Relaxed structures: Cmcm ZrSi2(021) on Pm-3m TmAu(110)

4 cells of ZrSi2(021) on 7 of TmAu(110), with [11-2] along [1-1-2]; the film is strained by +2.1% and −1.9% in the plane and +0.3% along its normal. The learned potential PET-MAD placed the film on the substrate, for up to three pairs of terminations. DFT then relaxed up to 6 Å on each side of the interface, with the rest of the substrate held and the rest of the film rigid, and the same atoms of each slab alone.

The interface (35 Au, 64 Si, 35 Tm and 32 Zr atoms), relaxed in r2SCAN+rVV10:
166
Lattice="-7.0191 4.9633 0 -10.5287 -9.9265 0 0 0 38.4" pbc="T T F"
Tm -14.039 -4.964 6.956
Tm -10.53 -4.964 6.956
Tm -7.02 -4.964 6.956
Tm -10.53 -0.001 6.956
Tm -7.02 -0.001 6.956
Tm -3.51 -0.001 6.956
Tm -0.001 -0.001 6.956
Au -12.289 -7.447 7.265
Au -8.779 -7.447 7.265
Au -12.289 -2.484 7.265
Au -8.779 -2.484 7.265
Au -5.27 -2.484 7.265
Au -8.779 2.48 7.265
Au -5.27 2.48 7.265
Au -15.794 -4.969 9.45
Au -12.284 -4.969 9.45
Au -8.774 -4.97 9.45
Au -12.284 -0.006 9.45
Au -8.774 -0.006 9.45
Au -5.265 -0.006 9.45
Au -1.755 -0.006 9.45
Tm -10.531 -7.452 9.648
Tm -14.041 -2.488 9.648
Tm -10.531 -2.488 9.648
Tm -7.022 -2.488 9.648
Tm -3.512 -2.488 9.648
Tm -7.022 2.475 9.648
Tm -3.512 2.475 9.648
Au -12.283 -7.445 12.196
Au -8.774 -7.445 12.196
Tm -14.038 -4.963 12.196
Tm -10.529 -4.963 12.196
Tm -7.019 -4.963 12.196
Au -12.283 -2.482 12.196
Au -8.774 -2.482 12.196
Au -5.264 -2.482 12.196
Tm -10.529 0 12.196
Tm -7.019 0 12.196
Tm -3.51 0 12.196
Tm 0 0 12.196
Au -8.774 2.482 12.196
Au -5.264 2.482 12.196
Au -8.784 -4.978 14.539
Au -15.807 -4.921 14.521
Au -1.821 0.022 14.483
Au -12.201 0.053 14.496
Tm -13.991 -7.376 14.616
Au -5.177 -0.072 14.608
Tm -6.982 2.466 14.638
Tm -10.527 -7.397 14.707
Tm -14 -2.522 14.705
Tm -10.513 -2.491 14.7
Tm -7.01 -2.456 14.701
Au -8.843 -0.021 14.714
Tm -3.447 -2.492 14.774
Au -12.182 -4.945 15.044
Tm -6.66 -5.012 16.999
Au -5.145 -2.146 17.046
Tm -0.441 -0.025 16.986
Au -8.71 -7.577 17.066
Tm -14.288 -5.159 17.119
Au -12.191 -2.609 17.162
Tm -6.958 0.112 17.166
Tm -3.698 0.56 17.154
Au -8.807 2.281 17.177
Tm -10.16 -4.906 17.252
Au -5.733 2.713 17.255
Au -8.389 -2.567 17.37
Tm -10.284 -0.396 17.435
Au -12.178 -7.179 17.566
Si -5.107 -3.647 18.987
Si -2.525 -1.151 18.973
Si -10.372 -8.354 19.072
Si -8.046 -6.102 19.069
Si -10.499 -3.192 19.459
Si -5.096 1.641 19.452
Si -12.978 -5.713 19.559
Si -7.888 -0.871 19.559
Zr -12.361 -1.253 20.127
Zr -6.928 3.707 20.104
Zr -14.879 -3.739 20.216
Zr -9.622 1.249 20.21
Zr -7.749 -3.554 20.284
Zr -5.068 -1.074 20.268
Zr -2.39 1.422 20.319
Zr -10.398 -5.981 20.471
Si -14.838 -6.466 20.992
Si -9.673 -1.472 21.017
Si -6.944 1.012 20.956
Si -12.261 -3.913 21.058
Si -5.038 -3.797 21.35
Si -2.349 -1.296 21.332
Si -10.271 -8.771 21.379
Si -7.691 -6.268 21.389
Si -6.496 -2.196 22.323
Si -3.844 0.276 22.319
Si -11.762 -7.184 22.382
Si -9.109 -4.638 22.375
Si -14.142 -4.578 22.735
Si -11.535 -2.051 22.724
Si -8.886 0.41 22.737
Si -6.248 2.884 22.692
Zr -8.999 -7.491 23.398
Zr -6.376 -4.994 23.4
Zr -3.737 -2.521 23.369
Zr -1.106 -0.049 23.399
Zr -6.232 0.196 23.643
Zr -14.132 -7.26 23.668
Zr -11.496 -4.76 23.673
Zr -8.867 -2.274 23.665
Si -16.002 -5.211 24.349
Si -13.37 -2.729 24.349
Si -10.738 -0.247 24.349
Si -8.106 2.234 24.349
Si -11.376 -7.58 24.687
Si -8.744 -5.099 24.687
Si -6.112 -2.617 24.687
Si -3.479 -0.136 24.687
Si -12.867 -5.948 25.66
Si -10.235 -3.466 25.66
Si -7.603 -0.985 25.66
Si -4.97 1.497 25.66
Si -15.26 -3.357 25.998
Si -12.628 -0.875 25.998
Si -9.996 1.606 25.998
Si -7.364 4.088 25.998
Zr -10.105 -6.289 26.674
Zr -7.473 -3.808 26.674
Zr -4.84 -1.326 26.674
Zr -2.208 1.155 26.674
Zr -15.249 -6.036 26.933
Zr -12.617 -3.555 26.933
Zr -9.985 -1.073 26.933
Zr -7.353 1.408 26.933
Si -10.086 -8.977 27.597
Si -7.454 -6.495 27.597
Si -4.822 -4.014 27.597
Si -2.189 -1.532 27.597
Si -12.46 -6.402 28.011
Si -9.828 -3.921 28.011
Si -7.196 -1.439 28.011
Si -4.564 1.042 28.011
Si -13.949 -4.772 28.963
Si -11.317 -2.291 28.963
Si -8.685 0.191 28.963
Si -6.053 2.673 28.963
Si -9.389 -7.077 29.333
Si -6.757 -4.595 29.333
Si -4.125 -2.114 29.333
Si -1.492 0.368 29.333
Zr -13.896 -7.51 30.046
Zr -11.264 -5.028 30.046
Zr -8.632 -2.546 30.046
Zr -6 -0.065 30.046
Zr -16.375 -4.812 30.191
Zr -13.743 -2.331 30.191
Zr -11.111 0.151 30.191
Zr -8.479 2.632 30.191
Si -11.165 -7.822 30.826
Si -8.533 -5.341 30.826
Si -5.9 -2.859 30.826
Si -3.268 -0.377 30.826
Si -13.819 -4.911 31.281
Si -11.187 -2.43 31.281
Si -8.555 0.052 31.281
Si -5.923 2.533 31.281

The strained slab of Cmcm ZrSi2(021) alone (64 Si and 32 Zr atoms), relaxed in r2SCAN+rVV10:
96
Lattice="-7.0191 4.9633 0 -10.5287 -9.9265 0 0 0 25.6" pbc="T T F"
Si -10.4 -8.558 6.684
Si -7.768 -6.077 6.684
Si -5.136 -3.595 6.684
Si -2.504 -1.113 6.684
Si -13.053 -5.668 7.11
Si -10.42 -3.186 7.11
Si -7.788 -0.704 7.11
Si -5.156 1.777 7.11
Zr -14.869 -3.7 7.799
Zr -12.237 -1.218 7.799
Zr -9.605 1.263 7.799
Zr -6.973 3.745 7.799
Zr -10.292 -5.983 7.935
Zr -7.659 -3.501 7.935
Zr -5.027 -1.02 7.935
Zr -2.395 1.462 7.935
Si -14.823 -6.4 8.626
Si -12.191 -3.918 8.626
Si -9.558 -1.436 8.626
Si -6.926 1.045 8.626
Si -10.294 -8.669 8.992
Si -7.662 -6.187 8.992
Si -5.029 -3.706 8.992
Si -2.397 -1.224 8.992
Si -11.756 -7.068 9.955
Si -9.124 -4.587 9.955
Si -6.492 -2.105 9.955
Si -3.86 0.377 9.955
Si -14.117 -4.519 10.359
Si -11.485 -2.038 10.359
Si -8.853 0.444 10.359
Si -6.221 2.926 10.359
Zr -8.965 -7.447 11.021
Zr -6.333 -4.966 11.021
Zr -3.701 -2.484 11.021
Zr -1.068 -0.003 11.021
Zr -14.098 -7.196 11.312
Zr -11.466 -4.715 11.312
Zr -8.833 -2.233 11.312
Zr -6.201 0.249 11.312
Si -15.967 -5.167 11.978
Si -13.334 -2.685 11.978
Si -10.702 -0.203 11.978
Si -8.07 2.278 11.978
Si -11.34 -7.537 12.316
Si -8.708 -5.055 12.316
Si -6.076 -2.573 12.316
Si -3.444 -0.092 12.316
Si -12.831 -5.904 13.289
Si -10.199 -3.422 13.289
Si -7.567 -0.941 13.289
Si -4.935 1.541 13.289
Si -15.224 -3.313 13.627
Si -12.592 -0.831 13.627
Si -9.96 1.65 13.627
Si -7.328 4.132 13.627
Zr -10.069 -6.245 14.303
Zr -7.437 -3.764 14.303
Zr -4.804 -1.282 14.303
Zr -2.172 1.2 14.303
Zr -15.213 -5.992 14.562
Zr -12.581 -3.511 14.562
Zr -9.949 -1.029 14.562
Zr -7.317 1.452 14.562
Si -10.05 -8.933 15.226
Si -7.418 -6.451 15.226
Si -4.786 -3.97 15.226
Si -2.154 -1.488 15.226
Si -12.425 -6.358 15.641
Si -9.793 -3.877 15.641
Si -7.16 -1.395 15.641
Si -4.528 1.086 15.641
Si -13.913 -4.728 16.592
Si -11.281 -2.247 16.592
Si -8.649 0.235 16.592
Si -6.017 2.717 16.592
Si -9.353 -7.033 16.963
Si -6.721 -4.551 16.963
Si -4.089 -2.07 16.963
Si -1.457 0.412 16.963
Zr -13.861 -7.466 17.675
Zr -11.229 -4.984 17.675
Zr -8.596 -2.502 17.675
Zr -5.964 -0.021 17.675
Zr -16.339 -4.768 17.82
Zr -13.707 -2.287 17.82
Zr -11.075 0.195 17.82
Zr -8.443 2.676 17.82
Si -11.129 -7.778 18.455
Si -8.497 -5.297 18.455
Si -5.865 -2.815 18.455
Si -3.232 -0.333 18.455
Si -13.783 -4.867 18.91
Si -11.151 -2.386 18.91
Si -8.519 0.096 18.91
Si -5.887 2.577 18.91
